Relaxed structures: P213 OsSi(100) on P3121 AlAsO4(01-12)

3 cells of OsSi(100) on 1 of AlAsO4(01-12), with [010] along [2-1-10]; the film is strained by +4.5% and −0.8% in the plane and −2.4% along its normal. The learned potential PET-MAD placed the film on the substrate, for up to three pairs of terminations. DFT then relaxed up to 6 Å on each side of the interface, with the rest of the substrate held and the rest of the film rigid, and the same atoms of each slab alone.

The interface (18 Al, 18 As, 72 O, 60 Os and 60 Si atoms), relaxed in r2SCAN+rVV10:
228
Lattice="4.9585 0 0 0 14.1191 0 0 0 56" pbc="T T F"
O 3.459 9.316 6.582
O 2.095 3.025 7.048
O 4.76 0.698 7.487
O 4.281 5.431 7.476
O 1.508 7.55 7.5
As 3.171 4.163 7.883
As 2.613 8.801 7.855
Al 0.727 2.214 7.966
O 2.534 13.107 8.032
Al 0.78 6.212 8.339
O 0.008 12.183 8.344
As 4.095 13.603 8.44
O 4.285 3.105 8.584
O 1.953 4.907 8.746
O 1.782 10.094 8.673
Al 1.63 11.778 8.765
O 3.569 8.296 9.205
O 1.459 1.613 9.435
O 0.967 6.855 9.99
O 3.972 13.967 10.095
O 1.796 12.07 10.734
Al 3.614 8.933 10.817
O 4.242 5.036 10.903
As 1.125 1.987 11.033
O 4.547 10.475 11.142
Al 2.819 13.523 11.331
O 1.927 3.401 11.411
As 0.222 6.349 11.379
O 4.486 2.2 11.472
O 2.071 9.417 11.531
Al 3.6 3.691 11.769
O 4.238 7.649 11.835
As 1.114 10.758 11.759
O 1.722 0.654 11.851
O 1.236 5.972 12.673
O 3.72 13.052 12.746
O 1.241 11.162 13.391
O 3.716 4.123 13.465
O 1.759 2.447 14.302
O 4.201 9.442 14.287
Al 1.12 6.404 14.369
As 3.593 13.457 14.378
O 4.437 0.767 14.674
O 2.001 7.886 14.696
As 2.731 3.742 14.773
Al 0.239 10.801 14.773
O 4.437 6.716 14.873
O 2.001 13.716 14.85
Al 1.12 1.079 15.177
O 1.759 5.036 15.244
As 3.593 8.146 15.168
O 4.201 12.161 15.259
O 3.716 3.36 16.081
O 1.241 10.44 16.155
O 3.72 8.55 16.8
O 1.236 1.511 16.873
O 1.722 6.83 17.695
O 4.238 13.954 17.711
Al 3.6 3.792 17.777
As 1.114 10.845 17.787
O 4.48 5.274 18.104
O 1.958 12.274 18.082
As 0.252 1.13 18.181
Al 2.718 8.189 18.181
O 1.958 4.104 18.281
O 4.48 11.104 18.259
As 1.114 5.533 18.576
Al 3.6 12.586 18.585
O 4.238 2.424 18.652
O 1.722 9.549 18.668
O 1.236 0.748 19.489
O 3.72 7.828 19.563
O 1.241 5.938 20.208
O 3.716 13.018 20.282
O 1.806 11.35 21.119
Al 1.142 1.165 21.203
O 4.203 4.203 21.237
As 3.585 8.239 21.179
O 4.422 9.663 21.45
O 2.033 2.639 21.584
Al 0.24 5.594 21.612
O 1.99 8.476 21.619
As 2.783 12.628 21.609
O 4.488 1.51 21.804
Al 1.113 9.974 21.922
O 1.825 13.93 22.048
As 3.602 2.901 22.102
O 4.2 6.962 22.072
O 3.88 12.248 22.816
O 1.152 5.244 23.083
O 1.232 10.326 23.608
O 3.631 3.306 23.744
Al 3.793 12.687 24.522
As 0.958 5.692 24.683
O 4.279 8.723 24.723
O 2.09 12.948 24.716
O 1.764 1.53 24.99
O 1.859 7.062 25.017
As 0.395 9.997 25.005
O 4.669 14.076 25.109
Al 2.651 2.972 25.151
O 4.34 5.956 25.173
O 4.432 11.326 25.462
O 1.536 4.361 25.593
Al 3.463 7.462 25.597
As 1.331 0.012 25.693
O 1.642 9.652 26.079
O 3.433 3.166 26.723
Os 1.778 4.099 27.871
Os 1.8 8.783 27.902
Si 4.497 3.187 27.996
Si 4.304 7.938 27.996
Si 4.232 12.617 27.997
Os 1.833 13.527 27.992
Si 1.63 1.714 28.712
Si 1.666 6.459 28.66
Si 1.643 11.175 28.71
Os 4.364 5.502 28.901
Os 4.349 10.21 28.917
Os 4.343 0.742 28.95
Os 3.169 3.065 30.085
Si 0.926 4.133 30.189
Os 3.179 7.754 30.165
Si 0.923 8.812 30.18
Os 3.16 12.44 30.225
Si 0.878 13.51 30.236
Si 3.408 0.884 31.097
Si 3.438 5.578 31.079
Si 3.436 10.251 31.096
Os 0.684 1.962 31.221
Os 0.695 6.651 31.227
Os 0.685 11.348 31.24
Os 1.917 4.3 32.404
Os 1.902 8.995 32.426
Os 1.895 13.716 32.44
Si 4.133 3.235 32.53
Si 4.141 7.936 32.537
Si 4.137 12.642 32.548
Si 1.653 1.758 33.394
Si 1.653 6.464 33.394
Si 1.653 11.17 33.394
Os 4.387 0.695 33.529
Os 4.387 5.401 33.529
Os 4.387 10.108 33.529
Os 3.144 3.046 34.731
Os 3.144 7.752 34.731
Os 3.144 12.459 34.731
Si 0.922 4.116 34.865
Si 0.922 8.822 34.865
Si 0.922 13.529 34.865
Si 3.398 0.882 35.713
Si 3.398 5.588 35.713
Si 3.398 10.294 35.713
Os 0.664 1.948 35.841
Os 0.664 6.654 35.841
Os 0.664 11.361 35.841
Os 1.909 4.294 37.049
Os 1.909 9.001 37.049
Os 1.909 13.707 37.049
Si 4.133 3.234 37.178
Si 4.133 7.94 37.178
Si 4.133 12.647 37.178
Si 1.653 1.758 38.027
Si 1.653 6.464 38.027
Si 1.653 11.17 38.027
Os 4.387 0.695 38.161
Os 4.387 5.401 38.161
Os 4.387 10.108 38.161
Os 3.144 3.046 39.364
Os 3.144 7.752 39.364
Os 3.144 12.459 39.364
Si 0.922 4.116 39.497
Si 0.922 8.822 39.497
Si 0.922 13.529 39.497
Si 3.398 0.882 40.345
Si 3.398 5.588 40.345
Si 3.398 10.294 40.345
Os 0.664 1.948 40.473
Os 0.664 6.654 40.473
Os 0.664 11.361 40.473
Os 1.909 4.294 41.682
Os 1.909 9.001 41.682
Os 1.909 13.707 41.682
Si 4.133 3.234 41.811
Si 4.133 7.94 41.811
Si 4.133 12.647 41.811
Si 1.653 1.758 42.659
Si 1.653 6.464 42.659
Si 1.653 11.17 42.659
Os 4.387 0.695 42.793
Os 4.387 5.401 42.793
Os 4.387 10.108 42.793
Os 3.144 3.046 43.996
Os 3.144 7.752 43.996
Os 3.144 12.459 43.996
Si 0.922 4.116 44.13
Si 0.922 8.822 44.13
Si 0.922 13.529 44.13
Si 3.398 0.882 44.978
Si 3.398 5.588 44.978
Si 3.398 10.294 44.978
Os 0.671 1.952 45.094
Os 0.671 6.658 45.094
Os 0.671 11.364 45.094
Os 1.892 4.299 46.307
Os 1.892 9.005 46.307
Os 1.892 13.711 46.307
Si 4.112 3.221 46.425
Si 4.112 7.927 46.425
Si 4.112 12.633 46.425
Os 4.335 0.701 47.335
Si 1.711 1.803 47.255
Os 4.335 5.407 47.335
Si 1.711 6.509 47.255
Os 4.335 10.113 47.335
Si 1.711 11.216 47.255
Os 3.221 3.152 48.636
Os 3.221 7.859 48.636
Os 3.221 12.565 48.636
Si 0.935 4.126 48.807
Si 0.935 8.832 48.807
Si 0.935 13.539 48.807
Os 0.764 1.788 49.419
Os 0.764 6.495 49.419
Os 0.764 11.201 49.419
Si 3.106 0.857 49.468
Si 3.106 5.563 49.468
Si 3.106 10.269 49.468

The strained slab of P213 OsSi(100) alone (60 Os and 60 Si atoms), relaxed in r2SCAN+rVV10:
120
Lattice="4.9585 0 0 0 14.1191 0 0 0 34.56" pbc="T T F"
Si 4.28 3.242 6.516
Si 4.278 7.949 6.515
Si 4.279 12.655 6.516
Os 1.779 4.127 6.594
Os 1.778 8.834 6.593
Os 1.778 13.54 6.593
Si 1.64 1.771 7.169
Si 1.64 6.477 7.169
Si 1.64 11.183 7.169
Os 4.313 0.805 7.405
Os 4.313 5.511 7.406
Os 4.313 10.218 7.406
Os 3.178 3.054 8.725
Si 0.835 4.121 8.744
Os 3.178 7.761 8.725
Si 0.835 8.827 8.744
Os 3.178 12.467 8.725
Si 0.835 13.534 8.744
Si 3.406 0.848 9.602
Si 3.406 5.554 9.602
Si 3.406 10.261 9.603
Os 0.67 1.941 9.737
Os 0.67 6.648 9.737
Os 0.67 11.354 9.737
Os 1.88 4.29 10.952
Os 1.88 8.996 10.952
Os 1.88 13.703 10.952
Si 4.129 3.224 11.064
Si 4.129 7.931 11.064
Si 4.129 12.637 11.064
Si 1.632 1.755 11.911
Si 1.632 6.461 11.911
Si 1.632 11.168 11.911
Os 4.365 0.692 12.046
Os 4.365 5.399 12.046
Os 4.365 10.105 12.046
Os 3.122 3.043 13.248
Os 3.122 7.75 13.248
Os 3.122 12.456 13.248
Si 0.9 4.113 13.382
Si 0.9 8.82 13.382
Si 0.9 13.526 13.382
Si 3.376 0.879 14.23
Si 3.376 5.585 14.23
Si 3.376 10.292 14.23
Os 0.643 1.945 14.358
Os 0.643 6.652 14.358
Os 0.643 11.358 14.358
Os 1.888 4.292 15.566
Os 1.888 8.998 15.566
Os 1.888 13.704 15.566
Si 4.112 3.231 15.696
Si 4.112 7.938 15.696
Si 4.112 12.644 15.696
Si 1.632 1.755 16.544
Si 1.632 6.461 16.544
Si 1.632 11.168 16.544
Os 4.365 0.692 16.678
Os 4.365 5.399 16.678
Os 4.365 10.105 16.678
Os 3.122 3.043 17.881
Os 3.122 7.75 17.881
Os 3.122 12.456 17.881
Si 0.9 4.113 18.015
Si 0.9 8.82 18.015
Si 0.9 13.526 18.015
Si 3.376 0.879 18.863
Si 3.376 5.585 18.863
Si 3.376 10.292 18.863
Os 0.643 1.945 18.991
Os 0.643 6.652 18.991
Os 0.643 11.358 18.991
Os 1.888 4.292 20.199
Os 1.888 8.998 20.199
Os 1.888 13.704 20.199
Si 4.112 3.231 20.328
Si 4.112 7.938 20.328
Si 4.112 12.644 20.328
Si 1.632 1.755 21.176
Si 1.632 6.461 21.176
Si 1.632 11.168 21.176
Os 4.365 0.692 21.311
Os 4.365 5.399 21.311
Os 4.365 10.105 21.311
Os 3.122 3.043 22.513
Os 3.122 7.75 22.513
Os 3.122 12.456 22.513
Si 0.9 4.113 22.647
Si 0.9 8.82 22.647
Si 0.9 13.526 22.647
Si 3.376 0.879 23.495
Si 3.376 5.585 23.495
Si 3.376 10.292 23.495
Os 0.65 1.949 23.611
Os 0.65 6.655 23.611
Os 0.65 11.362 23.611
Os 1.87 4.296 24.824
Os 1.87 9.002 24.824
Os 1.87 13.709 24.824
Si 4.09 3.218 24.942
Si 4.09 7.925 24.942
Si 4.09 12.631 24.942
Si 1.69 1.8 25.772
Si 1.69 6.507 25.772
Si 1.69 11.213 25.772
Os 4.314 0.698 25.852
Os 4.314 5.404 25.852
Os 4.314 10.111 25.852
Os 3.199 3.15 27.154
Os 3.199 7.856 27.154
Os 3.199 12.562 27.154
Si 0.913 4.123 27.324
Si 0.913 8.829 27.324
Si 0.913 13.536 27.324
Os 0.743 1.786 27.937
Os 0.743 6.492 27.937
Os 0.743 11.199 27.937
Si 3.085 0.854 27.985
Si 3.085 5.561 27.985
Si 3.085 10.267 27.985
